Relaxed structures from a DFT study of S at the coincidence interface of Cu(111) with O-terminated α-quartz SiO2(0001)

They can include metastable forms and reference structures, such as a clean host or a free molecule. Learned potentials proposed many of the starting structures, and made any amorphous part.

A slab (Cu87O36SSi15), relaxed in r2SCAN with the first 21 atoms held:
139
Lattice="7.585 4.3792 0 -7.585 4.3792 0 0 0 38.24" pbc="T T F"
Si -5.202 5.273 15.037
Si -0.145 5.273 15.037
Si 4.911 5.273 15.037
O -5.682 3.957 15.834
O -0.626 3.957 15.834
O 4.431 3.957 15.834
O -2.486 2.061 16.173
O 2.571 2.061 16.173
O 0.042 6.44 16.173
Cu -2.304 3.803 17.198
Cu 2.752 3.803 17.198
Cu 0.224 8.182 17.198
Cu -1.096 1.52 17.548
Cu -3.625 5.899 17.548
Cu 1.432 5.899 17.548
Cu 1.357 1.556 17.64
Cu -4.838 3.718 17.564
Cu 0.218 3.717 17.564
Cu 5.275 3.717 17.564
Cu -1.172 5.935 17.64
Cu 3.885 5.936 17.64
O -0.528 1.843 6.507
O -3.055 6.224 6.508
O 2 6.222 6.508
O -0.758 3.023 7.583
O 4.302 3.023 7.585
O 1.771 7.401 7.584
Si -0.22 1.567 8.071
Si -2.747 5.945 8.072
Si 2.309 5.945 8.072
O 1.273 1.401 8.601
O -1.255 5.775 8.602
O 3.802 5.779 8.602
O -3.752 5.069 8.978
O 1.306 5.069 8.98
O 6.362 5.069 8.979
Si -5.201 5.304 9.667
Si -0.144 5.303 9.668
Si 4.912 5.304 9.668
O -5.661 3.916 10.358
O -0.601 3.914 10.36
O 4.453 3.915 10.359
O -2.516 2.097 10.778
O 2.541 2.096 10.778
O 0.011 6.475 10.777
Si -1.569 3.215 11.457
Si 3.487 3.215 11.456
Si 0.958 7.594 11.456
O -2.508 4.341 12.131
O 2.548 4.34 12.131
O 0.02 8.719 12.132
O -0.626 2.505 12.562
O -3.153 6.885 12.56
O 1.904 6.884 12.56
Si -0.14 1.124 13.244
Si -2.668 5.505 13.244
Si 2.389 5.504 13.243
O 1.289 1.38 13.95
O -1.238 5.76 13.949
O 3.818 5.76 13.949
O -3.767 5.026 14.328
O 1.29 5.026 14.328
O 6.346 5.025 14.328
Cu 0.136 0.807 19.53
Cu 3.94 3.024 19.55
Cu -2.391 5.186 19.529
Cu 2.666 5.185 19.532
Cu 1.41 7.405 19.547
Cu -3.618 3.045 19.561
Cu -1.117 3.026 19.552
Cu 1.435 3.043 19.563
Cu -4.9 5.198 19.613
Cu 0.159 5.197 19.615
Cu 5.214 5.196 19.614
Cu -1.091 7.424 19.562
Cu -2.375 2.293 21.625
Cu 0.152 2.288 21.622
Cu 2.681 2.297 21.624
Cu -6.18 4.48 21.627
Cu -3.632 4.484 21.646
Cu -1.12 4.483 21.63
Cu 3.936 4.477 21.634
Cu -2.373 6.668 21.618
Cu 0.156 6.676 21.624
Cu 2.684 6.667 21.611
Cu 1.426 4.48 21.653
Cu 6.48 4.482 21.655
Cu -1.113 1.566 23.705
Cu 1.42 1.563 23.691
Cu 2.687 3.745 23.714
Cu 5.212 3.749 23.7
Cu -4.903 3.75 23.679
Cu -2.367 3.75 23.692
Cu 0.154 3.752 23.692
Cu -3.636 5.95 23.691
Cu -1.1 5.948 23.697
Cu 1.426 5.946 23.693
Cu 3.949 5.936 23.694
Cu 0.16 8.127 23.706
Cu -3.63 3.021 25.735
Cu -4.896 5.211 25.746
Cu -2.364 5.218 25.739
Cu 0.153 0.837 25.761
Cu -1.109 3.026 25.767
Cu 1.411 3.017 25.766
Cu 3.954 3.021 25.782
Cu 0.169 5.214 25.759
Cu 2.684 5.203 25.775
Cu 5.211 5.208 25.775
Cu -1.103 7.413 25.784
Cu 1.428 7.403 25.758
Cu -2.373 2.293 27.831
Cu 2.682 2.288 27.806
Cu -6.165 4.488 27.802
Cu -3.615 4.486 27.794
Cu -1.084 4.498 27.807
Cu 3.954 4.48 27.848
Cu -2.358 6.663 27.827
Cu 0.179 6.677 27.815
Cu 2.703 6.671 27.799
Cu 0.136 2.3 27.853
Cu 1.413 4.454 27.858
Cu 6.489 4.503 27.875
Cu 1.421 1.579 29.84
Cu -4.875 3.752 29.8
Cu -2.337 3.84 29.805
Cu 1.427 5.899 29.847
Cu 2.692 3.721 29.906
Cu 5.211 3.737 29.878
Cu 3.918 5.909 29.897
Cu -3.618 5.98 29.871
Cu -1.069 5.996 29.873
Cu 0.179 8.119 29.916
Cu -1.12 1.497 29.971
Cu 0.169 3.768 29.987
S -1.27 2.973 31.668
Cu -4.929 5.158 31.737
Cu -3.494 3.173 31.813
Cu 1.681 7.3 31.753

A slab (Cu87O36Si15), relaxed in r2SCAN with the first 21 atoms held:
138
Lattice="7.585 4.3792 0 -7.585 4.3792 0 0 0 38.24" pbc="T T F"
Si -5.202 5.273 15.037
Si -0.145 5.273 15.037
Si 4.911 5.273 15.037
O -5.682 3.957 15.834
O -0.626 3.957 15.834
O 4.431 3.957 15.834
O -2.486 2.061 16.173
O 2.571 2.061 16.173
O 0.042 6.44 16.173
Cu -2.304 3.803 17.198
Cu 2.752 3.803 17.198
Cu 0.224 8.182 17.198
Cu -1.096 1.52 17.548
Cu -3.625 5.899 17.548
Cu 1.432 5.899 17.548
Cu 1.357 1.556 17.64
Cu -4.838 3.718 17.564
Cu 0.218 3.717 17.564
Cu 5.275 3.717 17.564
Cu -1.172 5.935 17.64
Cu 3.885 5.936 17.64
O -0.529 1.843 6.506
O -3.057 6.226 6.507
O 2 6.224 6.506
O -0.758 3.022 7.581
O 4.299 3.024 7.584
O 1.77 7.402 7.583
Si -0.22 1.566 8.07
Si -2.748 5.946 8.07
Si 2.309 5.946 8.07
O 1.273 1.401 8.601
O -1.255 5.779 8.6
O 3.801 5.78 8.601
O -3.752 5.07 8.977
O 1.304 5.069 8.977
O 6.361 5.07 8.978
Si -5.201 5.304 9.666
Si -0.145 5.304 9.666
Si 4.912 5.304 9.666
O -5.66 3.916 10.357
O -0.604 3.916 10.357
O 4.453 3.916 10.357
O -2.516 2.097 10.777
O 2.54 2.097 10.777
O 0.012 6.476 10.776
Si -1.569 3.215 11.456
Si 3.487 3.215 11.456
Si 0.959 7.594 11.455
O -2.508 4.34 12.132
O 2.549 4.34 12.132
O 0.02 8.719 12.131
O -0.624 2.505 12.559
O -3.152 6.884 12.559
O 1.904 6.884 12.559
Si -0.14 1.125 13.244
Si -2.668 5.504 13.244
Si 2.389 5.504 13.244
O 1.289 1.38 13.95
O -1.238 5.76 13.949
O 3.818 5.76 13.949
O -3.767 5.026 14.327
O 1.29 5.026 14.328
O 6.346 5.026 14.327
Cu 0.138 0.809 19.53
Cu -2.389 5.188 19.531
Cu 2.667 5.187 19.53
Cu 1.411 7.406 19.549
Cu -3.618 3.045 19.561
Cu -1.116 3.027 19.55
Cu 1.436 3.044 19.562
Cu 3.942 3.025 19.551
Cu -4.898 5.2 19.614
Cu 0.16 5.198 19.616
Cu 5.214 5.197 19.614
Cu -1.091 7.425 19.563
Cu -2.373 2.297 21.625
Cu 0.153 2.291 21.622
Cu 2.683 2.298 21.625
Cu -6.178 4.482 21.626
Cu -3.63 4.485 21.645
Cu -1.119 4.483 21.632
Cu 3.935 4.48 21.633
Cu -2.371 6.67 21.621
Cu 0.154 6.677 21.625
Cu 2.683 6.669 21.614
Cu 1.427 4.481 21.652
Cu 6.481 4.486 21.652
Cu -1.111 1.571 23.706
Cu 1.421 1.566 23.691
Cu 2.688 3.747 23.713
Cu -4.901 3.754 23.679
Cu -2.367 3.753 23.7
Cu 0.156 3.754 23.695
Cu 5.212 3.753 23.696
Cu -3.633 5.949 23.693
Cu -1.101 5.947 23.701
Cu 1.422 5.946 23.693
Cu 3.951 5.942 23.691
Cu 0.159 8.132 23.701
Cu -3.633 3.025 25.744
Cu -4.896 5.215 25.746
Cu 0.155 0.839 25.759
Cu -1.106 3.031 25.776
Cu 1.418 3.019 25.77
Cu 3.957 3.021 25.776
Cu -2.363 5.219 25.757
Cu 0.167 5.213 25.77
Cu 2.688 5.21 25.759
Cu 5.209 5.213 25.772
Cu -1.103 7.411 25.769
Cu 1.426 7.405 25.75
Cu -2.375 2.304 27.825
Cu 0.153 2.296 27.838
Cu 2.693 2.284 27.824
Cu -6.16 4.49 27.802
Cu -3.621 4.49 27.8
Cu -1.093 4.5 27.834
Cu 1.438 4.475 27.836
Cu 3.95 4.476 27.839
Cu 6.481 4.499 27.837
Cu -2.349 6.675 27.835
Cu 0.176 6.684 27.821
Cu 2.695 6.671 27.802
Cu -4.889 3.758 29.798
Cu -1.131 1.586 29.908
Cu 1.392 1.589 29.88
Cu 2.694 3.72 29.908
Cu -2.321 3.778 29.876
Cu 0.165 3.756 29.882
Cu 5.222 3.757 29.882
Cu 1.427 5.904 29.873
Cu 3.958 5.903 29.88
Cu -3.589 5.971 29.874
Cu -1.067 5.964 29.904
Cu 0.128 8.156 29.878
Cu -3.658 3.055 31.735
Cu -4.882 5.17 31.735
Cu 1.483 7.429 31.733

A slab (Cu87O36SSi15), relaxed in r2SCAN with the first 21 atoms held:
139
Lattice="7.585 4.3792 0 -7.585 4.3792 0 0 0 38.24" pbc="T T F"
Si -5.202 5.273 15.037
Si -0.145 5.273 15.037
Si 4.911 5.273 15.037
O -5.682 3.957 15.834
O -0.626 3.957 15.834
O 4.431 3.957 15.834
O -2.486 2.061 16.173
O 2.571 2.061 16.173
O 0.042 6.44 16.173
Cu -2.304 3.803 17.198
Cu 2.752 3.803 17.198
Cu 0.224 8.182 17.198
Cu -1.096 1.52 17.548
Cu -3.625 5.899 17.548
Cu 1.432 5.899 17.548
Cu 1.357 1.556 17.64
Cu -4.838 3.718 17.564
Cu 0.218 3.717 17.564
Cu 5.275 3.717 17.564
Cu -1.172 5.935 17.64
Cu 3.885 5.936 17.64
O -0.529 1.844 6.507
O -3.056 6.225 6.508
O 1.999 6.223 6.508
O -0.758 3.023 7.583
O 4.301 3.023 7.586
O 1.77 7.402 7.584
Si -0.22 1.567 8.071
Si -2.747 5.946 8.072
Si 2.309 5.946 8.072
O 1.273 1.401 8.601
O -1.255 5.777 8.603
O 3.802 5.78 8.601
O -3.752 5.069 8.978
O 1.305 5.069 8.979
O 6.361 5.07 8.979
Si -5.201 5.304 9.667
Si -0.144 5.303 9.668
Si 4.912 5.304 9.667
O -5.661 3.916 10.358
O -0.602 3.914 10.36
O 4.453 3.916 10.358
O -2.517 2.097 10.777
O 2.54 2.096 10.777
O 0.012 6.475 10.778
Si -1.569 3.215 11.457
Si 3.487 3.215 11.456
Si 0.959 7.594 11.456
O -2.508 4.341 12.131
O 2.548 4.341 12.131
O 0.02 8.72 12.132
O -0.625 2.505 12.561
O -3.153 6.885 12.56
O 1.904 6.884 12.56
Si -0.14 1.125 13.244
Si -2.668 5.505 13.244
Si 2.389 5.504 13.244
O 1.289 1.381 13.95
O -1.238 5.76 13.949
O 3.818 5.76 13.949
O -3.767 5.026 14.327
O 1.29 5.026 14.328
O 6.346 5.025 14.328
Cu 0.137 0.811 19.529
Cu -1.119 3.028 19.549
Cu 3.939 3.029 19.549
Cu -2.392 5.189 19.531
Cu 2.665 5.187 19.53
Cu 1.409 7.407 19.549
Cu -3.617 3.047 19.561
Cu 1.435 3.045 19.563
Cu -4.899 5.2 19.612
Cu 0.159 5.201 19.615
Cu 5.212 5.2 19.615
Cu -1.09 7.427 19.561
Cu -2.377 2.301 21.629
Cu 0.149 2.294 21.619
Cu 2.682 2.301 21.624
Cu -6.179 4.486 21.623
Cu -3.633 4.488 21.647
Cu -1.121 4.486 21.629
Cu 3.934 4.483 21.632
Cu 6.48 4.489 21.647
Cu -2.373 6.676 21.614
Cu 0.153 6.68 21.629
Cu 2.682 6.671 21.61
Cu 1.423 4.484 21.651
Cu -1.114 1.575 23.704
Cu 1.418 1.57 23.684
Cu -4.903 3.754 23.678
Cu -2.372 3.76 23.701
Cu 0.15 3.758 23.696
Cu 2.686 3.754 23.707
Cu 5.212 3.76 23.691
Cu 1.421 5.949 23.694
Cu 3.945 5.945 23.693
Cu -3.633 5.955 23.691
Cu -1.107 5.951 23.697
Cu 0.158 8.137 23.697
Cu -3.635 3.026 25.748
Cu -4.899 5.219 25.733
Cu 1.418 7.412 25.75
Cu 0.153 0.845 25.755
Cu -1.116 3.036 25.775
Cu 1.414 3.026 25.759
Cu 3.954 3.033 25.763
Cu -2.365 5.225 25.766
Cu 0.159 5.223 25.768
Cu 2.681 5.214 25.768
Cu 5.207 5.221 25.771
Cu -1.105 7.419 25.761
Cu 0.14 2.309 27.829
Cu 2.697 2.304 27.807
Cu -6.163 4.507 27.802
Cu -3.628 4.49 27.79
Cu 1.41 4.472 27.841
Cu 3.946 4.496 27.831
Cu 6.484 4.508 27.844
Cu -2.359 6.688 27.81
Cu 0.155 6.696 27.823
Cu 2.686 6.683 27.791
Cu -2.37 2.294 27.859
Cu -1.084 4.492 27.85
Cu 1.475 1.643 29.809
Cu -4.902 3.777 29.797
Cu 1.387 5.925 29.844
Cu -2.354 3.779 29.853
Cu 2.717 3.806 29.885
Cu 5.208 3.753 29.856
Cu -3.603 5.982 29.865
Cu -1.12 5.951 29.896
Cu 3.931 5.952 29.912
Cu 0.155 8.103 29.893
Cu -1.151 1.54 29.96
Cu 0.16 3.768 29.992
S 0.192 2.117 31.678
Cu -3.672 4.441 31.747
Cu -6.101 4.681 31.82
Cu 2.471 6.851 31.753

A slab (Cu86O36SSi15), relaxed in r2SCAN with the first 21 atoms held:
138
Lattice="7.585 4.3792 0 -7.585 4.3792 0 0 0 38.24" pbc="T T F"
Si -5.202 5.273 15.037
Si -0.145 5.273 15.037
Si 4.911 5.273 15.037
O -5.682 3.957 15.834
O -0.626 3.957 15.834
O 4.431 3.957 15.834
O -2.486 2.061 16.173
O 2.571 2.061 16.173
O 0.042 6.44 16.173
Cu -2.304 3.803 17.198
Cu 2.752 3.803 17.198
Cu 0.224 8.182 17.198
Cu -1.096 1.52 17.548
Cu -3.625 5.899 17.548
Cu 1.432 5.899 17.548
Cu 1.357 1.556 17.64
Cu -4.838 3.718 17.564
Cu 0.218 3.717 17.564
Cu 5.275 3.717 17.564
Cu -1.172 5.935 17.64
Cu 3.885 5.936 17.64
O -0.529 1.847 6.512
O -3.055 6.224 6.512
O 2 6.224 6.512
O -0.758 3.024 7.589
O 4.3 3.023 7.588
O 1.771 7.402 7.588
Si -0.219 1.568 8.076
Si -2.747 5.946 8.076
Si 2.309 5.946 8.076
O 1.274 1.4 8.605
O -1.255 5.779 8.607
O 3.802 5.78 8.605
O -3.751 5.069 8.983
O 1.306 5.069 8.983
O 6.362 5.069 8.983
Si -5.201 5.304 9.671
Si -0.143 5.303 9.672
Si 4.913 5.304 9.671
O -5.66 3.915 10.361
O -0.602 3.914 10.362
O 4.454 3.915 10.361
O -2.517 2.096 10.78
O 2.54 2.096 10.781
O 0.012 6.475 10.782
Si -1.57 3.215 11.459
Si 3.487 3.216 11.458
Si 0.958 7.595 11.459
O -2.509 4.342 12.131
O 2.548 4.342 12.131
O 0.019 8.721 12.132
O -0.626 2.506 12.564
O -3.153 6.886 12.563
O 1.904 6.886 12.563
Si -0.14 1.125 13.245
Si -2.668 5.505 13.245
Si 2.388 5.505 13.244
O 1.29 1.381 13.95
O -1.238 5.76 13.949
O 3.818 5.76 13.949
O -3.767 5.025 14.327
O 1.29 5.026 14.328
O 6.346 5.025 14.329
Cu 0.136 0.806 19.53
Cu -1.119 3.024 19.549
Cu 3.937 3.024 19.548
Cu -2.392 5.184 19.529
Cu 2.664 5.184 19.528
Cu -3.621 3.041 19.566
Cu 1.435 3.044 19.563
Cu -4.9 5.197 19.615
Cu 0.157 5.197 19.616
Cu 5.215 5.195 19.613
Cu -1.09 7.423 19.563
Cu 1.412 7.402 19.555
Cu -2.375 2.29 21.628
Cu 0.149 2.287 21.62
Cu 2.678 2.295 21.624
Cu -6.179 4.48 21.63
Cu -3.633 4.48 21.648
Cu -1.124 4.477 21.629
Cu 3.933 4.478 21.629
Cu -2.376 6.666 21.611
Cu 0.154 6.674 21.63
Cu 2.682 6.661 21.622
Cu 1.421 4.482 21.655
Cu 6.482 4.481 21.654
Cu -1.109 1.563 23.711
Cu 1.417 1.565 23.693
Cu -4.904 3.744 23.685
Cu -2.372 3.742 23.701
Cu 2.684 3.748 23.704
Cu 5.212 3.747 23.685
Cu 0.147 3.752 23.693
Cu -3.64 5.945 23.687
Cu -1.109 5.941 23.69
Cu 1.42 5.947 23.708
Cu 3.952 5.933 23.702
Cu 0.164 8.129 23.711
Cu -4.906 5.203 25.739
Cu -2.376 5.206 25.744
Cu 0.162 0.832 25.775
Cu -3.642 3.01 25.758
Cu -1.113 3.021 25.777
Cu 1.409 3.033 25.763
Cu 3.95 3.024 25.753
Cu 0.155 5.217 25.763
Cu 2.686 5.21 25.771
Cu 5.22 5.194 25.782
Cu -1.098 7.404 25.754
Cu 1.429 7.403 25.789
Cu -2.383 2.286 27.815
Cu 0.154 2.289 27.83
Cu 2.672 2.284 27.769
Cu -3.649 4.461 27.804
Cu -1.098 4.492 27.815
Cu 3.941 4.471 27.837
Cu -2.345 6.68 27.778
Cu 0.166 6.677 27.849
Cu -6.148 4.478 27.871
Cu 1.417 4.501 27.853
Cu 6.502 4.467 27.865
Cu 2.682 6.678 27.867
Cu -3.622 5.976 29.719
Cu -2.331 3.718 29.84
Cu -1.127 1.566 29.864
Cu 1.392 1.594 29.883
Cu 0.142 3.731 29.898
Cu 2.674 3.746 29.875
Cu 5.188 3.748 29.891
Cu -1.11 5.926 29.89
Cu 1.424 5.872 29.946
Cu 3.964 5.928 29.871
Cu -4.803 3.815 30.031
Cu 0.099 8.167 29.96
S 1.399 7.37 31.562
Cu 2.901 2.182 31.702
Cu -2.635 5.214 31.678

A slab (Cu87O36Si15), relaxed in r2SCAN with the first 21 atoms held:
138
Lattice="7.585 4.3792 0 -7.585 4.3792 0 0 0 38.24" pbc="T T F"
Si -5.202 5.273 15.037
Si -0.145 5.273 15.037
Si 4.911 5.273 15.037
O -5.682 3.957 15.834
O -0.626 3.957 15.834
O 4.431 3.957 15.834
O -2.486 2.061 16.173
O 2.571 2.061 16.173
O 0.042 6.44 16.173
Cu -2.304 3.803 17.198
Cu 2.752 3.803 17.198
Cu 0.224 8.182 17.198
Cu -1.096 1.52 17.548
Cu -3.625 5.899 17.548
Cu 1.432 5.899 17.548
Cu 1.357 1.556 17.64
Cu -4.838 3.718 17.564
Cu 0.218 3.717 17.564
Cu 5.275 3.717 17.564
Cu -1.172 5.935 17.64
Cu 3.885 5.936 17.64
O -0.528 1.847 6.503
O -3.057 6.226 6.503
O 2 6.226 6.503
O -0.758 3.025 7.58
O 4.299 3.025 7.58
O 1.77 7.404 7.58
Si -0.221 1.568 8.067
Si -2.749 5.947 8.067
Si 2.308 5.947 8.067
O 1.272 1.401 8.598
O -1.257 5.78 8.598
O 3.8 5.78 8.598
O -3.754 5.07 8.973
O 1.303 5.07 8.973
O 6.359 5.07 8.973
Si -5.202 5.305 9.664
Si -0.145 5.305 9.663
Si 4.911 5.305 9.663
O -5.661 3.917 10.356
O -0.604 3.916 10.356
O 4.453 3.917 10.356
O -2.516 2.098 10.773
O 2.541 2.097 10.773
O 0.012 6.477 10.773
Si -1.569 3.215 11.454
Si 3.488 3.215 11.454
Si 0.959 7.594 11.454
O -2.507 4.339 12.132
O 2.549 4.339 12.132
O 0.021 8.718 12.132
O -0.624 2.504 12.557
O -3.152 6.883 12.557
O 1.904 6.883 12.557
Si -0.14 1.124 13.243
Si -2.668 5.504 13.243
Si 2.389 5.504 13.243
O 1.289 1.381 13.95
O -1.239 5.76 13.95
O 3.817 5.76 13.95
O -3.767 5.026 14.327
O 1.29 5.027 14.327
O 6.346 5.026 14.327
Cu 0.138 0.81 19.53
Cu -1.117 3.028 19.549
Cu -2.389 5.189 19.531
Cu 2.667 5.187 19.53
Cu 1.411 7.406 19.55
Cu -3.617 3.045 19.562
Cu 1.438 3.046 19.562
Cu 3.94 3.027 19.55
Cu -4.898 5.199 19.614
Cu 0.159 5.2 19.616
Cu 5.215 5.199 19.614
Cu -1.089 7.425 19.561
Cu -2.372 2.298 21.627
Cu 0.154 2.292 21.619
Cu 2.683 2.297 21.624
Cu -6.177 4.483 21.627
Cu -3.629 4.485 21.647
Cu -1.12 4.484 21.632
Cu 3.937 4.482 21.63
Cu 6.482 4.487 21.649
Cu -2.372 6.671 21.617
Cu 0.154 6.678 21.628
Cu 2.683 6.669 21.615
Cu 1.426 4.484 21.651
Cu -1.106 1.571 23.704
Cu 1.422 1.566 23.691
Cu 2.689 3.748 23.701
Cu -4.9 3.753 23.681
Cu -2.365 3.753 23.703
Cu 0.155 3.756 23.695
Cu 5.215 3.754 23.689
Cu -3.632 5.948 23.693
Cu -1.104 5.948 23.699
Cu 1.42 5.95 23.697
Cu 3.953 5.944 23.691
Cu 0.159 8.135 23.704
Cu -3.632 3.026 25.749
Cu -4.896 5.213 25.747
Cu 2.687 5.21 25.746
Cu 0.16 0.84 25.768
Cu -1.102 3.03 25.779
Cu 1.422 3.024 25.76
Cu 3.957 3.025 25.759
Cu -2.364 5.215 25.762
Cu 0.159 5.215 25.772
Cu 5.216 5.215 25.765
Cu -1.104 7.41 25.77
Cu 1.424 7.409 25.76
Cu -2.365 2.305 27.825
Cu 0.173 2.301 27.837
Cu 2.695 2.298 27.81
Cu -6.155 4.496 27.825
Cu -3.627 4.486 27.816
Cu 1.431 4.486 27.823
Cu 3.954 4.482 27.82
Cu 6.483 4.49 27.835
Cu -2.361 6.675 27.821
Cu 0.168 6.677 27.828
Cu 2.694 6.667 27.791
Cu -1.1 4.484 27.851
Cu -4.931 3.74 29.821
Cu -1.089 1.564 29.869
Cu 1.417 1.57 29.901
Cu -2.352 3.743 29.921
Cu 0.172 3.747 29.901
Cu 2.689 3.811 29.889
Cu 5.225 3.757 29.883
Cu -1.099 5.937 29.887
Cu 1.4 5.935 29.877
Cu 3.993 5.93 29.853
Cu -3.599 5.976 29.851
Cu 0.147 8.128 29.878
Cu 2.755 2.335 31.748
Cu 2.775 6.688 31.721
Cu -3.815 4.524 31.753

A slab (Cu87O36SSi15), relaxed in r2SCAN with the first 21 atoms held:
139
Lattice="7.585 4.3792 0 -7.585 4.3792 0 0 0 38.24" pbc="T T F"
Si -5.202 5.273 15.037
Si -0.145 5.273 15.037
Si 4.911 5.273 15.037
O -5.682 3.957 15.834
O -0.626 3.957 15.834
O 4.431 3.957 15.834
O -2.486 2.061 16.173
O 2.571 2.061 16.173
O 0.042 6.44 16.173
Cu -2.304 3.803 17.198
Cu 2.752 3.803 17.198
Cu 0.224 8.182 17.198
Cu -1.096 1.52 17.548
Cu -3.625 5.899 17.548
Cu 1.432 5.899 17.548
Cu 1.357 1.556 17.64
Cu -4.838 3.718 17.564
Cu 0.218 3.717 17.564
Cu 5.275 3.717 17.564
Cu -1.172 5.935 17.64
Cu 3.885 5.936 17.64
O -0.529 1.844 6.508
O -3.055 6.223 6.509
O 2 6.222 6.508
O -0.757 3.023 7.585
O 4.3 3.023 7.586
O 1.771 7.401 7.585
Si -0.22 1.566 8.072
Si -2.747 5.945 8.073
Si 2.309 5.944 8.072
O 1.273 1.399 8.602
O -1.255 5.778 8.604
O 3.801 5.778 8.602
O -3.752 5.068 8.979
O 1.305 5.068 8.98
O 6.362 5.069 8.98
Si -5.201 5.303 9.668
Si -0.144 5.302 9.669
Si 4.912 5.303 9.668
O -5.661 3.915 10.359
O -0.602 3.913 10.36
O 4.453 3.915 10.359
O -2.517 2.096 10.778
O 2.54 2.096 10.778
O 0.012 6.474 10.779
Si -1.57 3.214 11.457
Si 3.487 3.215 11.457
Si 0.959 7.593 11.457
O -2.508 4.341 12.131
O 2.548 4.34 12.131
O 0.02 8.719 12.132
O -0.626 2.504 12.561
O -3.153 6.884 12.561
O 1.904 6.885 12.561
Si -0.14 1.124 13.244
Si -2.668 5.504 13.244
Si 2.389 5.504 13.244
O 1.289 1.38 13.949
O -1.238 5.76 13.949
O 3.818 5.76 13.949
O -3.767 5.025 14.328
O 1.29 5.026 14.328
O 6.346 5.025 14.328
Cu 0.137 0.808 19.53
Cu -2.391 5.187 19.53
Cu 2.666 5.186 19.53
Cu -3.62 3.042 19.563
Cu -1.118 3.026 19.55
Cu 1.435 3.042 19.563
Cu 3.941 3.023 19.551
Cu -4.899 5.197 19.613
Cu 0.158 5.196 19.614
Cu 5.214 5.196 19.614
Cu -1.091 7.423 19.563
Cu 1.412 7.403 19.55
Cu -2.376 2.294 21.625
Cu 0.15 2.288 21.622
Cu 2.682 2.295 21.625
Cu -6.179 4.481 21.626
Cu -3.631 4.483 21.646
Cu -1.12 4.481 21.631
Cu 1.425 4.48 21.65
Cu 3.935 4.477 21.631
Cu 6.479 4.483 21.649
Cu -2.371 6.668 21.623
Cu 0.155 6.673 21.624
Cu 2.682 6.665 21.62
Cu -1.116 1.565 23.706
Cu 1.419 1.564 23.692
Cu -2.369 3.749 23.696
Cu 2.687 3.744 23.707
Cu -4.903 3.751 23.68
Cu 0.153 3.751 23.693
Cu 5.213 3.751 23.695
Cu -3.634 5.947 23.695
Cu -1.099 5.94 23.701
Cu 1.42 5.941 23.699
Cu 3.949 5.937 23.695
Cu 0.157 8.128 23.697
Cu -3.636 3.023 25.743
Cu -4.9 5.214 25.745
Cu 1.422 7.402 25.75
Cu 0.152 0.832 25.754
Cu -1.109 3.023 25.77
Cu 1.418 3.022 25.769
Cu 3.952 3.022 25.775
Cu -2.365 5.211 25.753
Cu 0.167 5.203 25.778
Cu 2.686 5.199 25.766
Cu 5.204 5.203 25.778
Cu -1.103 7.401 25.764
Cu -2.376 2.289 27.815
Cu 0.158 2.292 27.828
Cu 2.688 2.298 27.83
Cu -6.16 4.492 27.812
Cu -3.627 4.49 27.808
Cu -1.103 4.481 27.822
Cu 6.484 4.48 27.822
Cu -2.361 6.669 27.825
Cu 0.17 6.669 27.818
Cu 2.69 6.662 27.785
Cu 1.443 4.469 27.876
Cu 3.937 4.467 27.875
Cu -4.892 3.71 29.786
Cu -1.098 1.549 29.876
Cu 1.382 1.614 29.869
Cu -2.339 3.721 29.879
Cu 0.132 3.773 29.87
Cu 5.249 3.771 29.866
Cu -1.107 5.928 29.879
Cu 1.399 5.929 29.895
Cu 3.984 5.925 29.89
Cu -3.589 5.991 29.862
Cu 0.138 8.102 29.883
Cu 2.689 3.781 30.044
S 2.697 2.058 31.801
Cu -6.106 4.484 31.766
Cu -3.659 4.488 31.767
Cu 2.702 6.737 31.768
